Relaxed structures from a DFT study of Co at the coincidence interface of Rh(111) with Ta-terminated WC-type TaN(0001)

They can include metastable forms and reference structures, such as a clean host or a free molecule. Learned potentials proposed many of the starting structures, and made any amorphous part.

A slab (CoN39Rh95Ta52, net moment 9.5 μB), relaxed in r2SCAN with the first 42 atoms held:
187
Lattice="10.7495 0 0 -5.3747 9.3093 0 0 0 34.85" pbc="T T F"
N 0.803 2.876 13.643
N 3.677 3.555 13.647
N -1.272 5.027 13.647
N 1.627 5.719 13.626
N 4.501 6.427 13.643
N -0.423 7.855 13.643
N 2.477 8.576 13.647
N 10.725 0.002 13.669
N 2.876 0.699 13.669
N 5.783 1.403 13.678
N 8.663 2.167 13.678
N 6.561 4.279 13.678
N -3.345 7.148 13.669
Ta 4.581 0.181 15.133
Ta 7.5 0.917 15.143
Ta -0.427 1.738 15.133
Ta 2.408 2.373 15.134
Ta 5.281 3.034 15.143
Ta 8.224 3.897 15.143
Ta 0.376 4.587 15.11
Ta 3.234 5.202 15.11
Ta 6.103 5.931 15.133
Ta -1.661 6.716 15.134
Ta 1.272 7.369 15.11
Ta 4.135 8.069 15.134
Ta -3.747 8.822 15.115
Rh 1.627 5.719 17.247
Rh 1.612 1.021 17.314
Rh 0.365 3.272 17.317
Rh 3.107 3.513 17.302
Rh -1.023 5.542 17.302
Rh 4.377 5.85 17.317
Rh 0.139 8.036 17.317
Rh -2.434 8.082 17.314
Rh 2.798 8.104 17.302
Rh 5.704 8.055 17.314
Rh 9.627 0.943 17.37
Rh 4.24 1.18 17.37
Rh 7.139 5.726 17.37
Rh 6.875 1.106 17.512
Rh 8.373 3.261 17.512
Rh 5.757 3.482 17.512
Ta 4.521 0.229 6.504
Ta 7.415 0.946 6.505
Ta -0.44 1.661 6.504
Ta 2.454 2.376 6.503
Ta 5.349 3.093 6.505
Ta 8.241 3.809 6.505
Ta 0.386 4.525 6.5
Ta 3.281 5.241 6.5
Ta 6.175 5.957 6.504
Ta -1.681 6.674 6.503
Ta 1.214 7.391 6.5
Ta 4.108 8.107 6.503
Ta -3.748 8.822 6.504
N 2.868 0.705 7.97
N 5.762 1.422 7.971
N 8.656 2.139 7.971
N 0.8 2.854 7.968
N 3.695 3.569 7.968
N 6.588 4.287 7.971
N -1.269 5.003 7.968
N 1.627 5.719 7.964
N 4.522 6.436 7.968
N -3.335 7.152 7.97
N -0.441 7.868 7.968
N 2.455 8.585 7.968
N 5.349 9.301 7.97
Ta 4.522 0.228 9.37
Ta 7.417 0.946 9.371
Ta -0.44 1.663 9.37
Ta 2.455 2.376 9.367
Ta 5.348 3.092 9.371
Ta 8.241 3.81 9.371
Ta 0.386 4.526 9.363
Ta 3.281 5.241 9.363
Ta 6.174 5.958 9.37
Ta -1.682 6.674 9.367
Ta 1.215 7.391 9.363
Ta 4.109 8.107 9.367
Ta -3.748 8.822 9.37
N 2.87 0.704 10.811
N 5.765 1.421 10.813
N 8.655 2.143 10.812
N 0.8 2.855 10.804
N 3.696 3.566 10.805
N 6.585 4.285 10.812
N -1.272 5.005 10.805
N 1.627 5.719 10.796
N 4.521 6.435 10.804
N -3.337 7.151 10.811
N -0.44 7.867 10.804
N 2.458 8.588 10.805
N 5.349 9.303 10.811
Ta -0.439 1.67 12.25
Ta 2.456 2.373 12.246
Ta 0.384 4.53 12.235
Ta 3.279 5.237 12.235
Ta -1.685 6.675 12.246
Ta 1.219 7.391 12.235
Ta 4.111 8.11 12.246
Ta 4.528 0.224 12.25
Ta 7.423 0.948 12.256
Ta 5.347 3.086 12.256
Ta 8.236 3.815 12.256
Ta 6.167 5.955 12.25
Ta -3.748 8.822 12.251
Rh 0.277 0.277 19.591
Rh 2.966 0.302 19.59
Rh 5.603 0.266 19.64
Rh 8.291 0.278 19.634
Rh -1.01 2.58 19.64
Rh 1.669 2.636 19.598
Rh 4.334 2.671 19.633
Rh -2.364 4.9 19.634
Rh 0.315 4.92 19.602
Rh 2.977 4.982 19.601
Rh 5.668 5.005 19.64
Rh -1.061 7.226 19.599
Rh -3.732 7.271 19.591
Rh 1.593 7.257 19.601
Rh 4.278 7.297 19.599
Rh 7.004 2.617 19.711
Rh 0.305 1.827 21.8
Rh 2.979 1.844 21.8
Rh 5.648 1.843 21.833
Rh 8.351 1.829 21.834
Rh -1.04 4.148 21.812
Rh 1.645 4.165 21.798
Rh 4.324 4.194 21.811
Rh 7.011 4.176 21.834
Rh -2.402 6.489 21.801
Rh 0.275 6.483 21.798
Rh 2.967 6.51 21.798
Rh 5.662 6.52 21.8
Rh -3.746 8.823 21.795
Rh -1.08 8.812 21.8
Rh 1.602 8.817 21.812
Rh 4.31 8.826 21.801
Rh 1.634 1.063 24.011
Rh 4.318 1.061 23.999
Rh 7.004 1.061 24.017
Rh 9.697 1.066 23.999
Rh 0.295 3.39 24.006
Rh 2.977 3.393 24.004
Rh 5.659 3.396 24.018
Rh 8.354 3.393 24.017
Rh -1.057 5.718 24.005
Rh 1.631 5.72 23.999
Rh 4.317 5.728 24.007
Rh 7.003 5.722 23.999
Rh -2.404 8.045 24.011
Rh 0.282 8.042 24.007
Rh 2.973 8.049 24.005
Rh 5.662 8.051 24.011
Rh 0.3 0.284 26.209
Rh 2.962 0.281 26.209
Rh 5.652 0.29 26.187
Rh 8.356 0.291 26.187
Rh -1.054 2.61 26.186
Rh 1.633 2.612 26.188
Rh 4.314 2.609 26.186
Rh 7.004 2.617 26.197
Rh 0.283 4.942 26.186
Rh 2.977 4.943 26.186
Rh -2.408 4.951 26.186
Rh 5.664 4.951 26.187
Rh -3.746 7.287 26.209
Rh -1.064 7.272 26.189
Rh 1.628 7.275 26.187
Rh 4.32 7.277 26.188
Rh 0.299 1.839 28.343
Rh 2.97 1.834 28.344
Rh 5.657 1.835 28.343
Rh 8.361 1.838 28.343
Rh -1.054 4.168 28.343
Rh 1.635 4.166 28.338
Rh 4.32 4.169 28.343
Rh 7.007 4.178 28.343
Rh -2.401 6.504 28.344
Rh 0.287 6.495 28.339
Rh 2.978 6.499 28.339
Rh 5.662 6.507 28.344
Co -3.743 8.823 28.286
Rh -1.063 8.816 28.343
Rh 1.632 8.822 28.343
Rh 4.33 8.821 28.344

A slab (CoN39Rh96Ta52, net moment 3.4 μB), relaxed in r2SCAN with the first 42 atoms held:
188
Lattice="10.7495 0 0 -5.3747 9.3093 0 0 0 34.85" pbc="T T F"
N 0.803 2.876 13.643
N 3.677 3.555 13.647
N -1.272 5.027 13.647
N 1.627 5.719 13.626
N 4.501 6.427 13.643
N -0.423 7.855 13.643
N 2.477 8.576 13.647
N 10.725 0.002 13.669
N 2.876 0.699 13.669
N 5.783 1.403 13.678
N 8.663 2.167 13.678
N 6.561 4.279 13.678
N -3.345 7.148 13.669
Ta 4.581 0.181 15.133
Ta 7.5 0.917 15.143
Ta -0.427 1.738 15.133
Ta 2.408 2.373 15.134
Ta 5.281 3.034 15.143
Ta 8.224 3.897 15.143
Ta 0.376 4.587 15.11
Ta 3.234 5.202 15.11
Ta 6.103 5.931 15.133
Ta -1.661 6.716 15.134
Ta 1.272 7.369 15.11
Ta 4.135 8.069 15.134
Ta -3.747 8.822 15.115
Rh 1.627 5.719 17.247
Rh 1.612 1.021 17.314
Rh 0.365 3.272 17.317
Rh 3.107 3.513 17.302
Rh -1.023 5.542 17.302
Rh 4.377 5.85 17.317
Rh 0.139 8.036 17.317
Rh -2.434 8.082 17.314
Rh 2.798 8.104 17.302
Rh 5.704 8.055 17.314
Rh 9.627 0.943 17.37
Rh 4.24 1.18 17.37
Rh 7.139 5.726 17.37
Rh 6.875 1.106 17.512
Rh 8.373 3.261 17.512
Rh 5.757 3.482 17.512
Co -2.093 8.346 4.704
Ta 4.548 0.257 6.505
Ta 7.414 0.949 6.506
Ta -0.442 1.658 6.505
Ta 2.449 2.396 6.488
Ta 5.349 3.098 6.508
Ta 8.245 3.809 6.506
Ta 0.39 4.523 6.503
Ta 3.281 5.241 6.502
Ta 6.162 5.944 6.489
Ta -1.67 6.637 6.504
Ta 1.232 7.385 6.486
Ta 4.104 8.105 6.506
Ta -3.784 8.832 6.505
N 2.866 0.712 7.957
N 5.779 1.438 7.98
N 8.656 2.139 7.973
N 0.801 2.857 7.965
N 3.693 3.572 7.965
N 6.585 4.286 7.968
N -1.264 4.981 7.977
N 1.63 5.72 7.962
N 4.52 6.433 7.965
N -3.34 7.147 7.956
N -0.434 7.867 7.954
N 2.458 8.583 7.965
N 5.327 9.307 7.979
Ta 4.523 0.229 9.368
Ta 7.418 0.947 9.374
Ta -0.44 1.663 9.373
Ta 2.455 2.375 9.364
Ta 5.348 3.094 9.375
Ta 8.241 3.81 9.374
Ta 0.387 4.526 9.366
Ta 3.281 5.241 9.366
Ta 6.175 5.959 9.367
Ta -1.682 6.674 9.366
Ta 1.213 7.391 9.36
Ta 4.108 8.106 9.371
Ta -3.748 8.822 9.369
N 2.87 0.704 10.807
N 5.765 1.421 10.814
N 8.655 2.143 10.813
N 0.802 2.855 10.804
N 3.695 3.565 10.805
N 6.585 4.286 10.813
N -1.272 5.005 10.806
N 1.627 5.72 10.796
N 4.522 6.435 10.805
N -3.337 7.151 10.807
N -0.44 7.867 10.801
N 2.457 8.586 10.805
N 5.349 9.302 10.812
Ta 4.528 0.224 12.249
Ta 2.456 2.373 12.245
Ta 0.384 4.53 12.236
Ta 3.279 5.237 12.236
Ta 6.167 5.955 12.249
Ta -1.685 6.675 12.245
Ta 1.219 7.391 12.235
Ta 4.111 8.11 12.247
Ta -3.747 8.822 12.249
Ta 7.423 0.948 12.257
Ta -0.438 1.67 12.251
Ta 5.347 3.086 12.257
Ta 8.236 3.815 12.257
Rh 0.277 0.278 19.592
Rh 2.967 0.303 19.591
Rh 5.604 0.267 19.641
Rh 8.291 0.279 19.634
Rh -1.01 2.581 19.64
Rh 1.67 2.637 19.599
Rh 4.335 2.672 19.634
Rh -2.363 4.901 19.634
Rh 0.316 4.921 19.601
Rh 2.978 4.982 19.601
Rh 5.668 5.005 19.64
Rh -1.061 7.226 19.601
Rh -3.731 7.271 19.592
Rh 1.593 7.258 19.601
Rh 4.279 7.297 19.6
Rh 7.004 2.617 19.703
Rh 0.305 1.827 21.802
Rh 2.98 1.844 21.803
Rh 5.649 1.843 21.83
Rh 8.352 1.83 21.829
Rh -1.039 4.148 21.812
Rh 1.646 4.166 21.799
Rh 4.326 4.194 21.812
Rh 7.013 4.177 21.83
Rh -2.401 6.489 21.803
Rh 0.276 6.484 21.799
Rh 2.968 6.51 21.799
Rh 5.663 6.519 21.802
Rh -3.745 8.823 21.791
Rh -1.079 8.814 21.803
Rh 1.603 8.818 21.812
Rh 4.311 8.827 21.802
Rh 1.636 1.065 24.012
Rh 4.315 1.059 24.011
Rh 7.005 1.062 24.013
Rh 9.703 1.065 24.01
Rh 0.297 3.393 24.007
Rh 2.978 3.395 24.005
Rh 5.661 3.397 24.013
Rh 8.356 3.393 24.013
Rh -1.054 5.718 24.005
Rh 1.632 5.721 23.997
Rh 4.316 5.728 24.007
Rh 7.004 5.728 24.011
Rh -2.401 8.045 24.012
Rh 0.284 8.041 24.007
Rh 2.973 8.049 24.005
Rh 5.663 8.052 24.011
Rh 0.289 0.291 26.194
Rh 2.974 0.289 26.194
Rh 5.661 0.289 26.188
Rh 8.351 0.291 26.187
Rh -1.054 2.618 26.187
Rh 1.634 2.617 26.189
Rh 4.318 2.616 26.187
Rh 7.006 2.618 26.187
Rh -2.401 4.947 26.187
Rh 0.288 4.945 26.187
Rh 2.974 4.946 26.186
Rh 5.661 4.947 26.188
Rh -3.745 7.274 26.194
Rh -1.059 7.271 26.19
Rh 1.63 7.272 26.187
Rh 4.317 7.276 26.189
Rh 0.293 1.844 28.344
Rh 2.982 1.841 28.345
Rh 5.667 1.841 28.342
Rh 8.354 1.843 28.342
Rh -1.052 4.169 28.341
Rh 1.637 4.17 28.34
Rh 4.323 4.17 28.341
Rh 7.009 4.17 28.342
Rh -2.398 6.495 28.345
Rh 0.291 6.495 28.34
Rh 2.978 6.498 28.34
Rh 5.664 6.497 28.345
Rh -3.74 8.825 28.35
Rh -1.051 8.822 28.345
Rh 1.634 8.824 28.341
Rh 4.322 8.826 28.345

A slab (CoN39Rh96Ta52, net moment 1.5 μB), relaxed in r2SCAN with the first 42 atoms held:
188
Lattice="10.7495 0 0 -5.3747 9.3093 0 0 0 34.85" pbc="T T F"
N 0.803 2.876 13.643
N 3.677 3.555 13.647
N -1.272 5.027 13.647
N 1.627 5.719 13.626
N 4.501 6.427 13.643
N -0.423 7.855 13.643
N 2.477 8.576 13.647
N 10.725 0.002 13.669
N 2.876 0.699 13.669
N 5.783 1.403 13.678
N 8.663 2.167 13.678
N 6.561 4.279 13.678
N -3.345 7.148 13.669
Ta 4.581 0.181 15.133
Ta 7.5 0.917 15.143
Ta -0.427 1.738 15.133
Ta 2.408 2.373 15.134
Ta 5.281 3.034 15.143
Ta 8.224 3.897 15.143
Ta 0.376 4.587 15.11
Ta 3.234 5.202 15.11
Ta 6.103 5.931 15.133
Ta -1.661 6.716 15.134
Ta 1.272 7.369 15.11
Ta 4.135 8.069 15.134
Ta -3.747 8.822 15.115
Rh 1.627 5.719 17.247
Rh 1.612 1.021 17.314
Rh 0.365 3.272 17.317
Rh 3.107 3.513 17.302
Rh -1.023 5.542 17.302
Rh 4.377 5.85 17.317
Rh 0.139 8.036 17.317
Rh -2.434 8.082 17.314
Rh 2.798 8.104 17.302
Rh 5.704 8.055 17.314
Rh 9.627 0.943 17.37
Rh 4.24 1.18 17.37
Rh 7.139 5.726 17.37
Rh 6.875 1.106 17.512
Rh 8.373 3.261 17.512
Rh 5.757 3.482 17.512
Co 3.699 3.566 4.695
Ta 4.519 0.239 6.495
Ta 7.421 0.944 6.508
Ta -0.444 1.658 6.507
Ta 2.438 2.359 6.493
Ta 5.373 3.087 6.495
Ta 8.253 3.813 6.506
Ta 0.397 4.523 6.492
Ta 3.275 5.264 6.49
Ta 6.169 5.95 6.496
Ta -1.681 6.673 6.5
Ta 1.205 7.398 6.501
Ta 4.108 8.111 6.505
Ta -3.75 8.811 6.505
N 2.869 0.691 7.972
N 5.767 1.411 7.974
N 8.658 2.139 7.973
N 0.789 2.856 7.971
N 3.695 3.569 7.956
N 6.6 4.295 7.973
N -1.263 5.003 7.961
N 1.614 5.725 7.966
N 4.529 6.444 7.971
N -3.338 7.147 7.963
N -0.443 7.872 7.961
N 2.455 8.587 7.97
N 5.348 9.299 7.972
Ta 4.522 0.228 9.369
Ta 7.416 0.947 9.374
Ta -0.439 1.663 9.373
Ta 2.455 2.376 9.367
Ta 5.348 3.092 9.371
Ta 8.242 3.811 9.372
Ta 0.386 4.527 9.362
Ta 3.281 5.24 9.362
Ta 6.175 5.957 9.369
Ta -1.682 6.674 9.366
Ta 1.214 7.391 9.364
Ta 4.109 8.106 9.37
Ta -3.747 8.822 9.371
N 2.87 0.704 10.811
N 5.765 1.421 10.814
N 8.656 2.143 10.815
N 0.801 2.856 10.805
N 3.696 3.566 10.802
N 6.586 4.285 10.813
N -1.271 5.005 10.804
N 1.627 5.719 10.796
N 4.522 6.435 10.805
N -3.337 7.15 10.81
N -0.441 7.868 10.804
N 2.458 8.587 10.807
N 5.349 9.302 10.813
Ta 4.528 0.224 12.25
Ta 2.456 2.373 12.245
Ta 0.384 4.53 12.235
Ta 3.279 5.237 12.234
Ta 6.167 5.955 12.25
Ta -1.685 6.675 12.245
Ta 1.219 7.39 12.235
Ta 4.111 8.11 12.247
Ta 7.423 0.948 12.257
Ta -0.438 1.67 12.251
Ta 5.347 3.086 12.254
Ta 8.236 3.815 12.256
Ta -3.747 8.822 12.251
Rh 0.276 0.277 19.592
Rh 2.966 0.302 19.591
Rh 5.603 0.266 19.641
Rh 8.29 0.278 19.634
Rh -1.011 2.58 19.64
Rh 1.669 2.636 19.6
Rh 4.334 2.671 19.634
Rh -2.364 4.9 19.634
Rh 0.315 4.92 19.601
Rh 2.977 4.981 19.601
Rh 5.667 5.004 19.64
Rh -1.062 7.226 19.601
Rh -3.732 7.27 19.592
Rh 1.592 7.257 19.601
Rh 4.278 7.296 19.6
Rh 7.003 2.616 19.704
Rh 0.303 1.826 21.802
Rh 2.979 1.843 21.803
Rh 5.648 1.842 21.83
Rh 8.35 1.829 21.83
Rh -1.041 4.147 21.812
Rh 1.644 4.164 21.799
Rh 4.325 4.192 21.812
Rh 7.011 4.176 21.83
Rh -2.403 6.487 21.803
Rh 0.274 6.483 21.799
Rh 2.966 6.509 21.799
Rh 5.662 6.518 21.802
Rh -3.747 8.822 21.792
Rh -1.081 8.813 21.803
Rh 1.602 8.817 21.812
Rh 4.309 8.825 21.803
Rh 1.634 1.063 24.012
Rh 4.312 1.057 24.011
Rh 7.003 1.06 24.013
Rh 9.701 1.063 24.011
Rh 0.295 3.391 24.007
Rh 2.976 3.393 24.005
Rh 5.659 3.396 24.013
Rh 8.354 3.392 24.013
Rh -1.057 5.717 24.005
Rh 1.63 5.719 23.998
Rh 4.314 5.726 24.007
Rh 7.002 5.727 24.011
Rh -2.404 8.044 24.012
Rh 0.282 8.04 24.007
Rh 2.971 8.047 24.005
Rh 5.661 8.05 24.012
Rh 0.287 0.289 26.194
Rh 2.971 0.287 26.195
Rh 5.658 0.287 26.188
Rh 8.348 0.289 26.187
Rh -1.057 2.616 26.187
Rh 1.631 2.615 26.19
Rh 4.315 2.614 26.187
Rh 7.003 2.616 26.187
Rh -2.404 4.945 26.187
Rh 0.285 4.942 26.187
Rh 2.972 4.944 26.187
Rh 5.658 4.945 26.188
Rh -3.748 7.272 26.194
Rh -1.062 7.269 26.19
Rh 1.627 7.27 26.187
Rh 4.315 7.274 26.189
Rh 0.29 1.842 28.345
Rh 2.979 1.839 28.346
Rh 5.664 1.839 28.342
Rh 8.352 1.841 28.342
Rh -1.055 4.167 28.341
Rh 1.635 4.168 28.341
Rh 4.32 4.168 28.341
Rh 7.006 4.168 28.342
Rh -2.401 6.493 28.345
Rh 0.288 6.493 28.341
Rh 2.975 6.496 28.341
Rh 5.661 6.495 28.345
Rh -3.743 8.822 28.35
Rh -1.054 8.82 28.345
Rh 1.632 8.822 28.341
Rh 4.319 8.824 28.346
